Relaxed point defects in Lu6Ge4O17 (P2/c)

Each is one defect in a periodic cell, named by the atoms that it adds and removes. Nearby atoms may have rearranged, and its site needn't be the most stable one. Unless it was free, the lattice is the bulk crystal's, which may come from another functional.

O in place of one Ge atom (Ge15Lu24O69, charge -6), loosely relaxed in r2SCAN:
108
Lattice="7.0098 0 9.7957 3.8803 6.8668 -9.787 -3.8803 6.8668 9.787" pbc="T T T"
Lu 3.067 7.988 -5.618
O 2.72 5.797 -5.3
O 7.854 6.806 -3.689
O 4.354 7.681 -3.749
O 4.99 4.926 -3.158
Ge 4.078 6.362 -2.621
O 2.367 5.892 -2.396
O 0.989 10.179 -2.271
O 3.293 8.909 -1.274
Ge 1.514 2.574 -1.064
O 4.809 6.725 -1.055
O 8.478 7.644 -1.008
Ge 1.715 9.473 -0.769
O 0.644 1.133 -0.628
Lu 1.084 5.882 -0.635
O 0.735 8.048 -0.38
Lu 6.072 5.155 -0.237
O 1.453 3.867 0.127
Lu 4.762 8.658 0.337
O 1.556 10.84 0.323
O 2.35 6.186 1.107
O 6.057 7.083 1.143
O 4.832 4.342 1.213
O 4.872 10.851 1.263
O 7.562 4.754 1.392
O 3.009 8.891 1.672
Lu 2.857 4.053 1.9
Lu 2.992 11.684 2.039
O 3.317 2.029 2.131
Ge 2.113 7.5 2.264
O 0.293 1.087 2.485
O 0.386 7.868 2.5
O -1.005 10.507 2.534
O -0.991 3.723 2.563
O 8.468 7.858 2.55
Ge 6.795 7.374 2.711
Lu 6.065 4.094 2.972
Lu 6.136 10.91 3.059
O 5.852 8.748 3.308
O 1.447 4.658 3.426
O 1.427 11.453 3.626
O 4.127 4.057 3.811
O 2.866 7.095 3.819
O 6.541 6.082 3.882
O 4.195 10.723 3.981
Ge -0.258 11.239 3.991
Ge -0.189 4.464 4.055
Lu 3.84 1.603 4.259
O -1.264 5.846 4.301
Lu -0.88 7.993 4.274
O 7.436 3.826 4.721
Lu 4.141 8.633 4.74
O 7.376 10.64 4.906
O -0.535 3.07 5.089
Lu 2.893 5.129 5.102
O -0.436 9.947 5.163
Lu 2.933 11.959 5.199
O 8.123 7.916 5.542
Lu 7.868 5.74 5.695
Ge 7.133 2.491 5.818
O 0.879 5.052 5.846
O 2.796 2.956 5.973
O 4.155 6.712 6.037
O 0.324 7.622 6.01
O 5.444 2.253 6.141
Ge 7.289 9.352 6.102
O 2.883 9.677 6.127
O 5.578 9.076 6.421
Lu 0.807 2.97 6.889
Lu 0.895 9.504 6.985
O -1.592 6.106 7.222
Ge 0.218 6.162 7.157
O 7.86 3.317 7.261
O 6.537 12.807 7.344
O 6.553 5.925 7.445
Ge 4.837 6.336 7.62
Ge 4.85 13.26 7.577
Lu 4.113 2.723 7.854
Lu 4.051 9.627 8.018
O 3.845 4.935 8.082
O 3.96 11.809 8.107
O 0.356 4.642 8.229
O 1.293 7.008 8.364
O -0.653 9.128 8.542
O 2.194 2.793 8.762
O 4.583 7.613 8.809
O 2.097 9.888 8.816
Lu -2.665 5.879 9.056
Lu 2.041 5.113 9.507
O 5.483 3.103 9.68
O 5.45 9.953 9.737
Lu 0.344 8.03 10.203
O 6.19 5.842 10.324
O -0.975 6.369 10.298
O 6.298 12.695 10.327
Lu 5.888 8 10.604
Lu 6.02 1.153 10.674
Ge 5.334 4.393 10.878
Ge 5.38 11.308 10.858
O 2.081 6.947 10.965
O 3.616 4.623 11.153
O 4.561 7.872 12.275
Ge 2.879 7.373 12.481
O 2.011 8.768 13.14
O -0.501 6.433 13.333
O 2.695 6.057 13.633
O 4.194 7.959 15.155
Lu 3.971 5.774 15.425

O in place of one Ge atom (Ge15Lu24O69, charge +1, atomic moments summing to 0.9 μB), loosely relaxed in r2SCAN:
108
Lattice="7.0098 0 9.7957 3.8803 6.8668 -9.787 -3.8803 6.8668 9.787" pbc="T T T"
Lu 2.952 7.995 -5.652
O 2.665 5.833 -5.395
O 7.9 6.797 -3.772
O 4.24 7.658 -3.793
O 5.064 5.02 -3
Ge 4.002 6.39 -2.594
O 2.329 5.85 -2.45
O 8.434 7.69 -1.067
O 4.587 10.051 -1.147
Ge 1.668 2.357 -1.043
O 4.616 6.886 -1.007
Lu 1.008 12.35 -0.913
Lu 1.067 5.613 -0.708
O 1.671 9.172 -0.663
O 0.805 0.921 -0.543
O 0.88 8.092 -0.396
Lu 5.994 5.119 -0.334
O 1.499 3.688 0.118
O 1.416 10.252 0.161
Lu 4.829 8.544 0.562
O 2.229 12.738 1.018
O 4.81 3.946 1.065
O 2.323 6.05 1.077
O 6.128 6.897 1.072
O 4.827 10.857 1.239
O 7.466 4.588 1.302
O 3.051 1.784 1.598
O 3.023 8.734 1.737
Lu 2.815 3.989 1.874
Lu 2.836 10.885 2.031
Ge 2.086 0.382 2.139
Ge 2.074 7.32 2.28
O 0.418 0.908 2.409
O -0.922 3.609 2.365
O 0.392 7.822 2.444
O 8.51 7.856 2.439
Ge 6.836 7.353 2.63
Lu 6.086 4.089 2.973
O 5.749 8.737 2.951
Lu 6.117 10.969 3.01
O 1.445 4.687 3.493
O 1.384 11.479 3.631
O 4.067 3.917 3.75
Ge -0.262 4.429 3.799
O 6.525 6.124 3.844
O 2.898 7.011 3.811
O 4.09 10.805 3.855
Ge -0.338 11.264 3.91
Lu -0.894 8.01 4.207
O -1.162 5.825 4.339
Lu 4.11 1.691 4.58
O 7.494 10.573 4.605
Lu 4.181 8.613 4.678
O 7.394 3.821 4.759
O -0.405 3.086 4.927
Lu 2.918 5.175 5.099
O -0.493 9.986 5.102
Lu 2.856 11.99 5.201
O 8.185 7.985 5.526
Lu 7.82 5.804 5.65
Ge 7.283 2.469 5.879
O 0.496 7.689 5.912
O 2.942 2.915 5.985
O 4.178 6.736 6.028
Ge 7.376 9.492 6.014
O 2.916 9.772 6.005
O 5.565 2.226 6.196
O 5.645 9.157 6.257
O 1.147 5.008 6.421
Lu 0.942 2.818 6.549
Lu 0.902 9.663 6.807
Ge 0.227 6.39 7.075
O 8.024 10.624 7.201
O -1.474 6.037 7.309
O 6.521 12.886 7.299
O 7.94 3.202 7.363
O 6.549 5.869 7.439
Ge 4.831 13.272 7.54
Ge 4.848 6.335 7.613
Lu 4.251 2.796 7.81
Lu 4.187 9.659 7.881
O 3.854 4.949 8.132
O 3.914 11.848 8.082
O -0.498 9.062 8.417
O 1.005 6.75 8.624
O 2.172 9.77 8.68
O 2.165 2.812 8.832
O 4.616 7.648 8.759
O 5.513 3.088 9.587
Lu 2.098 5.136 9.59
O 5.504 9.934 9.639
Lu 0.96 8.59 10.019
O 6.208 12.633 10.23
O 6.222 5.84 10.286
Lu 5.973 1.088 10.463
Lu 5.86 8.004 10.578
Ge 5.33 4.39 10.756
Ge 5.296 11.247 10.788
O 2.162 6.963 10.924
O 3.635 4.631 11.123
O 6.011 10.482 12.243
O 4.59 7.859 12.274
Ge 2.909 7.359 12.482
O 1.955 8.774 12.974
O -0.99 6.909 13.479
O 2.636 6.088 13.662
O 4.254 7.897 15.164
Lu 4.025 5.642 15.42

O in place of one Ge atom (Ge15Lu24O69, charge -1, atomic moments summing to 0.9 μB), loosely relaxed in r2SCAN:
108
Lattice="7.0098 0 9.7957 3.8803 6.8668 -9.787 -3.8803 6.8668 9.787" pbc="T T T"
O 6.067 7.235 -5.771
Lu 2.943 8.045 -5.496
O 2.76 5.847 -5.381
O 4.188 7.697 -3.714
O 4.96 4.962 -3.207
Ge 4.026 6.345 -2.613
O 2.351 5.818 -2.445
O 3.354 9.211 -1.3
O 8.486 7.594 -1.199
O 4.794 6.764 -1.082
Ge 1.591 2.433 -1.014
Ge 1.642 9.372 -0.956
Lu 1.086 5.719 -0.694
Lu 1.161 12.599 -0.717
O 0.778 7.905 -0.549
O 0.716 1.022 -0.446
Lu 6.121 5.178 -0.276
O 1.578 3.747 0.15
Lu 4.835 8.637 0.262
O 1.388 10.626 0.252
O 6.291 7.198 1.024
O 2.342 6.118 1.063
O 4.932 10.748 1.131
O 4.884 4.475 1.235
O 7.6 4.727 1.318
O 3.097 8.814 1.685
Lu 2.883 11.063 1.841
Lu 2.948 4.079 1.903
O 3.391 1.982 2.147
Ge 2.125 7.42 2.218
O -0.879 3.574 2.434
O 0.427 7.882 2.396
O 8.592 7.907 2.517
O -0.979 10.459 2.528
O 0.495 1.041 2.589
O 1.731 0.407 2.705
Ge 6.882 7.437 2.664
Lu 6.159 4.118 2.943
Lu 6.126 10.962 3.012
O 5.893 8.777 3.286
O 1.494 4.649 3.515
O 1.475 11.477 3.554
O 6.642 6.113 3.794
O 2.86 7.042 3.784
O 4.108 10.867 3.803
O 4.195 4.042 3.855
Ge -0.2 4.412 3.868
Ge -0.229 11.271 3.945
Lu -0.851 8.052 4.15
O -1.101 5.846 4.322
Lu 4.008 1.838 4.39
Lu 4.112 8.627 4.645
O 7.482 3.815 4.751
O 7.45 10.643 4.772
O -0.436 3.131 5.051
Lu 2.919 5.16 5.127
O -0.41 9.974 5.112
Lu 2.865 11.854 5.266
O 8.118 7.942 5.503
Lu 7.876 5.74 5.635
Ge 7.237 2.461 5.838
O 4.107 13.62 5.768
O 2.882 2.898 5.944
O 4.174 6.764 5.982
O 0.442 7.679 5.95
Ge 7.23 9.384 5.975
O 2.836 9.718 6.013
O 5.532 2.218 6.135
O 5.526 9.151 6.286
O 1.122 4.946 6.393
Lu 0.897 2.811 6.8
Ge 0.225 6.32 7.041
Lu 0.853 9.63 6.965
O 7.904 3.197 7.344
O -1.466 5.869 7.286
O 6.605 12.821 7.288
Ge 4.896 13.245 7.327
O 6.579 5.878 7.375
O 7.941 10.179 7.408
Ge 4.89 6.352 7.543
Lu 4.167 2.763 7.774
O 3.905 11.84 7.793
Lu 4.063 9.638 7.942
O 3.931 4.936 8.032
O 1.119 6.609 8.535
O -0.608 8.853 8.515
O 2.171 2.924 8.646
O 4.582 7.606 8.739
O 2.111 9.957 8.714
Lu 2.263 5.041 9.543
O 5.47 3.032 9.607
O 5.466 9.932 9.653
O 6.223 5.773 10.283
Lu 0.216 7.722 10.268
Lu 5.823 1.034 10.418
O -1.049 6.024 10.43
O 6.314 12.648 10.356
Lu 5.93 7.955 10.49
Ge 5.386 4.325 10.801
Ge 5.408 11.225 10.84
O 2.063 6.846 11.013
O 3.696 4.602 11.163
O 4.631 7.816 12.206
Ge 2.936 7.384 12.463
O 2.114 8.805 13.103
O 2.734 6.079 13.634
O 4.309 7.929 15.168
Lu 4.061 5.745 15.379

O in place of one Ge atom (Ge15Lu24O69, charge -3, atomic moments summing to 0.9 μB), loosely relaxed in r2SCAN:
108
Lattice="7.0098 0 9.7957 3.8803 6.8668 -9.787 -3.8803 6.8668 9.787" pbc="T T T"
Lu 2.98 8.007 -5.647
O 2.627 5.83 -5.514
O 4.492 7.581 -4.078
O 7.895 6.783 -3.759
O 4.946 5.07 -3.256
Ge 4.015 6.615 -2.619
O 2.386 5.866 -2.536
O 3.574 8.366 -1.813
Ge 1.663 2.424 -0.974
O 4.867 6.48 -1.043
O 8.38 7.624 -1.02
Lu 1.055 12.308 -0.902
Lu 1.143 5.854 -0.718
O 0.819 0.963 -0.495
O 0.811 7.819 -0.303
O 2.519 10.564 -0.329
Lu 6.124 5.047 -0.214
Lu 4.611 8.462 0.056
O 1.51 3.766 0.161
O 1.296 10.352 0.308
O 4.885 3.884 1.15
O 2.493 6.043 1.125
O 6.003 7.012 1.103
O 4.873 10.875 1.154
O 7.542 4.695 1.453
O 3.065 1.83 1.61
O 3.163 8.725 1.778
Lu 2.845 4.031 1.894
Lu 2.893 10.882 1.941
Ge 2.103 0.425 2.15
Ge 2.137 7.357 2.244
O 0.427 0.939 2.408
O -0.949 3.576 2.422
O 8.485 7.84 2.424
O 0.456 7.81 2.522
O -0.945 10.437 2.45
Ge 6.777 7.403 2.636
Lu 6.101 4.093 3.046
Lu 6.098 10.935 2.994
O 5.848 8.771 3.263
O 1.433 4.61 3.537
O 1.398 11.509 3.536
O 4.081 3.94 3.804
O 6.538 6.122 3.838
O 2.877 6.984 3.827
O 4.079 10.827 3.832
Ge -0.283 4.399 3.854
Ge -0.301 11.28 3.897
Lu -0.892 8.012 4.194
O -1.144 5.826 4.38
Lu 4.097 1.715 4.637
O 7.512 10.595 4.604
Lu 4.139 8.62 4.656
O 7.372 3.815 4.823
O -0.468 3.098 5.011
O -0.489 9.986 5.066
Lu 2.871 5.143 5.153
Lu 2.789 12.038 5.161
O 8.2 8.007 5.52
Lu 7.868 5.816 5.649
Ge 7.242 2.451 5.934
O 2.893 2.906 5.984
O 4.147 6.73 6.03
O 0.496 7.734 5.959
Ge 7.37 9.503 6.012
O 2.885 9.795 6.008
O 5.634 9.149 6.249
O 5.528 2.214 6.271
O 1.112 5.002 6.539
Lu 0.849 2.759 6.714
Lu 0.866 9.787 6.82
Ge 0.217 6.435 7.114
O 7.898 10.71 7.178
O -1.492 6.106 7.3
O 7.965 3.182 7.376
O 6.569 5.841 7.382
Ge 4.889 6.326 7.589
Ge 4.828 13.258 7.55
Lu 4.073 2.754 7.896
Lu 4.184 9.62 7.858
O 3.904 4.936 8.112
O 3.955 11.807 8.092
O -0.499 9.103 8.456
O 2.044 2.933 8.676
O 0.992 6.746 8.677
O 4.609 7.626 8.733
O 2.17 9.783 8.69
O 5.462 3.016 9.625
Lu 2.172 5.108 9.566
O 5.386 9.923 9.671
Lu 0.968 8.59 10.036
O 6.24 12.605 10.238
O 6.221 5.765 10.291
Lu 5.955 1.044 10.47
Lu 6.045 7.982 10.489
Ge 5.346 4.343 10.773
O -1.597 5.952 10.81
Ge 5.331 11.228 10.828
O 2.197 7 10.938
O 3.649 4.614 11.136
O 4.645 7.835 12.279
Ge 2.96 7.37 12.497
O 1.992 8.765 13.05
O -0.942 6.948 13.468
O 2.653 6.071 13.647
O 4.229 7.909 15.15
Lu 4.004 5.643 15.436
O 2.656 6.12 17.106

O in place of one Ge atom (Ge15Lu24O69, charge -5, atomic moments summing to 0.8 μB), loosely relaxed in r2SCAN:
108
Lattice="7.0098 0 9.7957 3.8803 6.8668 -9.787 -3.8803 6.8668 9.787" pbc="T T T"
Lu 3.072 8.009 -5.628
O 2.715 5.819 -5.303
O 7.88 6.784 -3.819
O 4.378 7.674 -3.763
O 4.95 4.917 -3.15
Ge 4.065 6.376 -2.619
O 2.355 5.913 -2.398
O 0.974 10.189 -2.317
O 3.283 8.883 -1.297
O 4.819 6.715 -1.061
O 8.477 7.64 -1.072
Ge 1.523 2.544 -1.021
Ge 1.682 9.419 -0.856
O 0.666 1.09 -0.603
Lu 1.071 5.844 -0.641
O 0.714 8.008 -0.429
Lu 6.08 5.151 -0.232
O 1.449 3.845 0.163
Lu 4.769 8.632 0.305
O 1.513 10.74 0.293
O 2.362 6.201 1.095
O 4.838 4.346 1.233
O 6.06 7.097 1.156
O 4.896 10.779 1.233
O 7.573 4.759 1.392
O 3.03 8.921 1.737
Lu 2.866 4.041 1.908
Lu 2.944 11.374 1.957
O 3.284 1.996 2.234
Ge 2.113 7.499 2.262
O 0.288 1.077 2.471
O 0.394 7.888 2.485
O 8.464 7.879 2.548
O -0.979 10.514 2.544
O -0.982 3.729 2.577
Ge 6.791 7.407 2.723
Lu 6.093 4.123 2.977
Lu 6.14 10.949 3.044
O 5.854 8.783 3.335
O 1.465 4.676 3.431
O 1.433 11.533 3.636
O 4.149 4.043 3.847
O 2.864 7.1 3.819
O 6.534 6.11 3.888
O 4.145 10.795 3.937
Ge -0.259 11.264 4.007
Ge -0.173 4.476 4.061
O -1.242 5.862 4.308
Lu -0.863 8.007 4.274
Lu 3.935 1.747 4.37
O 7.447 3.856 4.749
Lu 4.13 8.649 4.722
O 7.387 10.672 4.864
O -0.514 3.082 5.095
Lu 2.902 5.168 5.104
O -0.409 9.956 5.164
Lu 2.863 11.884 5.281
O 8.122 7.944 5.522
Lu 7.864 5.783 5.69
Ge 7.168 2.512 5.84
O 0.893 5.065 5.86
O 2.831 2.967 5.979
O 4.149 6.758 6.036
O 0.322 7.628 6.038
Ge 7.272 9.38 6.044
O 2.856 9.716 6.097
O 5.472 2.268 6.16
O 5.563 9.122 6.38
Lu 0.821 2.965 6.89
Lu 0.87 9.495 7.038
O -1.601 6.108 7.24
Ge 0.206 6.159 7.176
O 7.897 3.296 7.298
O 6.533 12.8 7.319
O 6.538 5.907 7.436
Ge 4.847 13.274 7.497
Ge 4.832 6.352 7.615
Lu 4.131 2.752 7.879
Lu 4.068 9.648 8.005
O 3.917 11.837 7.991
O 3.825 4.958 8.068
O 0.349 4.62 8.23
O 1.24 6.999 8.423
O -0.639 9.092 8.635
O 2.204 2.78 8.752
O 4.582 7.63 8.798
O 2.128 9.927 8.789
Lu -2.695 5.819 9.06
Lu 2.042 5.103 9.501
O 5.48 3.094 9.695
O 5.445 9.959 9.73
O 6.184 5.836 10.323
Lu 0.228 7.883 10.313
O 6.29 12.682 10.313
O -1.039 6.212 10.389
Lu 5.884 7.993 10.59
Lu 6.013 1.13 10.666
Ge 5.34 4.387 10.892
Ge 5.387 11.299 10.87
O 2.056 6.929 10.994
O 3.621 4.635 11.154
O 4.565 7.871 12.269
Ge 2.878 7.396 12.487
O 2.049 8.812 13.149
O -0.39 6.463 13.243
O 2.669 6.087 13.646
O 4.212 7.978 15.151
Lu 3.985 5.797 15.412

Lu in place of one O atom (Ge16Lu25O67, charge +1), loosely relaxed in r2SCAN:
108
Lattice="7.0098 0 9.7957 3.8803 6.8668 -9.787 -3.8803 6.8668 9.787" pbc="T T T"
Lu 3.361 7.783 -5.559
O 2.659 5.776 -5.429
O 4.474 7.625 -3.763
O 5.025 4.976 -3.088
Ge 4.061 6.378 -2.574
O 2.339 6.022 -2.536
O 1.044 3.31 -2.412
O 0.991 10.157 -2.429
O 3.331 9.051 -1.425
O 8.361 7.57 -1.086
Ge 1.678 2.447 -0.98
O 4.761 6.72 -1.008
Ge 1.646 9.282 -1.003
Lu 1.066 5.671 -0.781
Lu 1.071 12.543 -0.702
O 0.815 0.993 -0.539
O 0.75 7.857 -0.544
Lu 6.082 5.123 -0.246
O 1.449 3.724 0.218
Lu 4.785 8.645 0.2
O 1.445 10.571 0.17
O 2.378 6.054 1.023
O 4.857 4 1.12
O 6.051 7.08 1.104
O 4.742 10.892 1.09
O 7.531 4.715 1.383
O 3.078 8.742 1.636
O 3.151 1.875 1.742
Lu 2.847 4.078 1.922
Lu 2.711 10.895 1.914
Ge 2.132 0.496 2.199
Ge 2.147 7.331 2.212
O 0.439 0.997 2.328
O 0.45 7.779 2.442
O 8.55 7.888 2.411
Ge 6.804 7.446 2.629
Lu 5.808 11.256 2.948
Lu 6.088 4.147 2.996
O 6.109 8.997 3.228
O 1.461 4.736 3.543
O 1.356 11.553 3.57
Ge -0.329 4.702 3.67
O 2.779 0.136 3.81
O 4.105 3.964 3.806
O 6.483 6.214 3.825
O 2.955 7.023 3.755
O 3.953 10.788 3.807
Ge -0.325 11.206 3.918
Lu -0.784 8.023 4.246
Lu 4.118 1.746 4.572
O -0.517 3.042 4.674
Lu 4.136 8.631 4.663
O 7.389 3.905 4.789
O -0.967 5.959 4.828
O 7.364 10.804 4.798
O -0.412 9.971 5.146
Lu 2.88 5.157 5.152
O 8.237 8.115 5.186
Lu 2.801 11.996 5.208
Lu 7.821 5.894 5.572
Ge 7.277 2.587 5.948
O 2.832 2.864 5.906
Ge 7.285 9.413 5.935
O 4.134 6.778 6.005
O 2.92 9.768 6.04
O 4.136 13.565 5.964
O 0.556 7.715 6.065
O 5.574 2.227 6.181
O 5.611 9.085 6.259
O 1.143 4.988 6.559
Lu 0.83 2.876 6.712
Lu 0.92 9.662 6.913
Ge 0.222 6.377 7.163
O 6.57 5.923 7.315
O -1.474 5.951 7.441
O 6.566 12.763 7.411
Ge 4.863 6.311 7.55
Ge 4.851 13.17 7.531
Lu 4.092 2.72 7.775
Lu 4.167 9.581 7.924
O 3.871 4.91 7.988
O 3.923 11.763 8.084
O 2.081 2.948 8.621
O -0.48 9.088 8.557
O 1.022 6.686 8.732
O 4.572 7.562 8.758
O 2.191 9.738 8.772
O 5.66 3.018 9.198
Lu 2.288 5.065 9.562
O 5.445 9.849 9.713
Lu 1.01 8.531 10.123
O 6.193 5.667 10.168
Lu 5.926 1.091 10.338
O 6.217 12.627 10.324
Lu 5.928 7.83 10.527
Ge 5.789 4.003 10.706
Ge 5.332 11.198 10.83
O -1.496 6.043 10.857
O 2.246 6.818 11.026
O 3.703 4.233 11.34
O 4.711 7.771 12.334
O 5.997 10.405 12.29
Ge 3.006 7.419 12.517
Lu 4.602 3.06 12.928
O 1.994 8.829 12.864
O 2.647 6.208 13.743
O 4.3 8.044 15.207
Lu 4.037 5.911 15.508

Lu in place of one O atom (Ge16Lu25O67, charge +3), loosely relaxed in r2SCAN:
108
Lattice="7.0098 0 9.7957 3.8803 6.8668 -9.787 -3.8803 6.8668 9.787" pbc="T T T"
Lu 3.387 7.713 -5.579
O 2.63 5.739 -5.468
O 4.453 7.694 -3.754
O 4.958 4.968 -3.156
Ge 4.06 6.392 -2.591
O 2.33 6.074 -2.546
O 1.02 3.323 -2.395
O 1.045 10.133 -2.436
O 3.41 9.116 -1.338
O 8.518 7.643 -1.085
Ge 1.701 2.455 -0.982
O 4.798 6.752 -1.045
Ge 1.707 9.303 -0.985
Lu 1.074 5.703 -0.787
Lu 1.111 12.552 -0.744
O 0.806 1.006 -0.578
O 0.792 7.89 -0.547
Lu 6.074 5.118 -0.264
O 1.483 3.751 0.191
O 1.455 10.593 0.172
Lu 4.818 8.648 0.293
O 2.406 6.056 1.007
O 4.915 3.937 1.109
O 6.036 7.009 1.085
O 4.772 10.904 1.132
O 7.545 4.767 1.399
O 3.15 1.878 1.623
O 3.094 8.754 1.684
Lu 2.915 4.06 1.858
Lu 2.691 10.915 1.922
Ge 2.18 0.516 2.183
Ge 2.157 7.328 2.195
O 0.48 1.032 2.331
O 0.458 7.76 2.414
O 8.543 7.803 2.434
Ge 6.789 7.335 2.607
Lu 6.102 4.103 3.002
Lu 5.729 11.287 3.02
O 6.102 8.95 3.128
Lu 8.254 9.748 3.285
Ge -0.264 4.544 3.443
O 1.468 4.606 3.465
O 1.335 11.605 3.557
O 2.932 6.965 3.746
O 2.801 0.189 3.811
O 4.097 3.929 3.79
O 3.915 10.778 3.832
O 6.424 6.183 3.858
Ge -0.336 11.177 3.874
Lu -0.815 7.961 4.17
O -0.731 3.015 4.301
O -1.164 5.766 4.36
Lu 4.175 1.742 4.675
Lu 4.095 8.578 4.672
O 7.423 3.877 4.783
O 7.201 10.74 4.855
Lu 2.884 5.122 5.114
O -0.425 9.91 5.067
O 8.197 8.127 5.155
Lu 2.782 12.02 5.215
Lu 7.808 5.867 5.579
Ge 7.333 2.559 5.943
O 0.49 7.612 5.959
Ge 7.233 9.356 6.023
O 2.888 9.747 6.004
O 4.149 13.577 5.968
O 2.997 2.921 6.072
O 4.056 6.719 6.059
O 5.641 2.234 6.286
O 5.568 8.977 6.287
O 1.097 4.902 6.475
Lu 0.885 9.619 6.826
Lu 1.036 2.816 6.913
Ge 0.227 6.316 7.116
O -1.472 5.882 7.317
O 6.554 5.95 7.324
O 6.576 12.72 7.387
Ge 4.883 13.208 7.53
Ge 4.859 6.378 7.603
Lu 4.271 2.823 7.942
Lu 4.127 9.642 7.891
O 3.891 11.837 8.069
O 3.982 4.964 8.233
O -0.482 9.037 8.479
O 2.205 2.944 8.74
O 1.025 6.65 8.666
O 2.153 9.771 8.698
O 4.568 7.665 8.766
Lu 2.257 5.131 9.606
O 5.446 9.963 9.622
O 5.523 3.063 9.893
Lu 1.01 8.547 10.049
O 6.169 5.87 10.142
O 6.292 12.614 10.333
Lu 5.997 1.005 10.414
Lu 5.96 8.037 10.501
O -1.473 6.056 10.843
Ge 5.333 11.237 10.813
Ge 5.568 4.466 10.971
O 2.21 6.86 11.017
O 3.798 4.401 11.521
O 6.029 10.369 12.219
O 4.682 7.8 12.264
Ge 2.99 7.43 12.511
O 2 8.816 12.966
O 2.626 6.214 13.735
O 4.325 7.993 15.202
Lu 4.011 5.857 15.462

Lu in place of one O atom (Ge16Lu25O67, charge +5), loosely relaxed in r2SCAN:
108
Lattice="7.0098 0 9.7957 3.8803 6.8668 -9.787 -3.8803 6.8668 9.787" pbc="T T T"
Lu 2.979 7.857 -5.681
O 2.667 5.698 -5.484
O 4.326 7.461 -3.905
O 7.995 6.747 -3.731
O 5.051 4.858 -3.302
Ge 4.019 6.166 -2.762
O 1.052 10.076 -2.554
O 2.32 5.831 -2.544
O 4.301 9.329 -1.181
Ge 1.677 2.648 -1.068
O 4.655 6.422 -1.131
O 8.474 7.698 -1.06
Ge 0.7 9.669 -0.886
Lu 1.135 5.885 -0.742
O 0.734 1.278 -0.5
O 0.775 8.025 -0.37
Lu 6.106 4.988 -0.291
O 1.742 10.823 -0.056
O 1.655 3.96 0.101
Lu 4.335 7.877 0.395
O 2.637 6.333 1.038
O 4.863 3.915 1.126
O 6.073 6.822 1.093
O 7.611 4.285 1.225
O 3.039 1.987 1.725
O 2.984 8.894 1.875
Lu 2.865 4.159 1.958
Lu 2.847 11.045 2.075
Ge 2.133 0.547 2.23
O -0.747 10.404 2.27
O 0.418 0.914 2.387
O -0.895 3.557 2.447
Ge 2.079 7.423 2.357
O 8.46 7.837 2.448
O 0.366 7.706 2.466
Ge 6.783 7.344 2.643
Lu 6.136 10.946 2.898
Lu 6.118 4.059 2.991
O 5.792 8.748 3.084
O 1.441 4.639 3.625
O 1.426 11.535 3.579
O 6.525 6.054 3.81
O 2.894 6.957 3.836
O 4.153 10.862 3.765
Ge -0.273 11.171 3.839
O 4.096 3.963 3.862
Ge -0.257 4.315 3.925
Lu -0.858 7.884 4.236
O -1.118 5.711 4.546
Lu 4.16 8.588 4.621
Lu 4.123 1.719 4.675
O 7.541 3.72 4.652
O 7.401 10.584 4.677
O -0.434 2.948 5.009
O -0.407 9.856 4.988
Lu 2.902 5.113 5.23
Lu 2.922 12.014 5.161
O 8.149 7.833 5.336
Lu 7.841 5.662 5.6
Ge 7.37 2.45 5.845
Ge 7.288 9.26 5.819
O 0.657 7.569 5.873
O 4.103 6.775 6.04
O 2.979 9.776 5.99
O 5.674 2.194 6.222
O 2.996 2.879 6.181
O 5.621 8.992 6.303
Lu 0.962 2.539 6.56
Lu 0.932 9.607 6.742
O 1.056 4.793 6.795
Ge 0.233 6.375 7.037
O 7.937 3.361 7.284
O -1.415 5.804 7.45
O 6.603 5.986 7.411
O 6.583 12.776 7.4
Ge 4.909 6.385 7.548
Ge 4.88 13.231 7.595
Lu 4.482 2.819 7.808
Lu 4.127 9.615 7.829
O 3.934 4.951 8.054
O 4.013 11.775 8.154
O -0.55 9.048 8.335
O 2.13 9.741 8.637
O 0.884 6.629 8.7
Lu -0.118 4.434 8.947
O 4.439 7.54 8.854
Lu -2.87 6.084 9.069
O 5.946 9.991 9.442
O 5.537 3.152 9.655
Lu 2.667 5.796 9.665
Lu 0.826 8.712 10.041
O 6.316 5.846 10.336
O 6.2 12.739 10.268
Lu 5.887 1.205 10.559
O 1.042 4.459 10.713
Lu 5.856 7.911 10.651
Ge 5.443 11.254 10.745
O -1.442 6.146 10.801
Ge 5.45 4.419 10.853
O 2.308 7.402 10.963
O 3.772 4.796 11.204
O 4.654 7.852 12.4
Ge 2.949 7.464 12.615
O 2.011 8.798 13.242
O -0.972 6.985 13.546
O 2.677 6.057 13.625
O 4.347 7.827 15.309
Lu 3.951 5.642 15.418
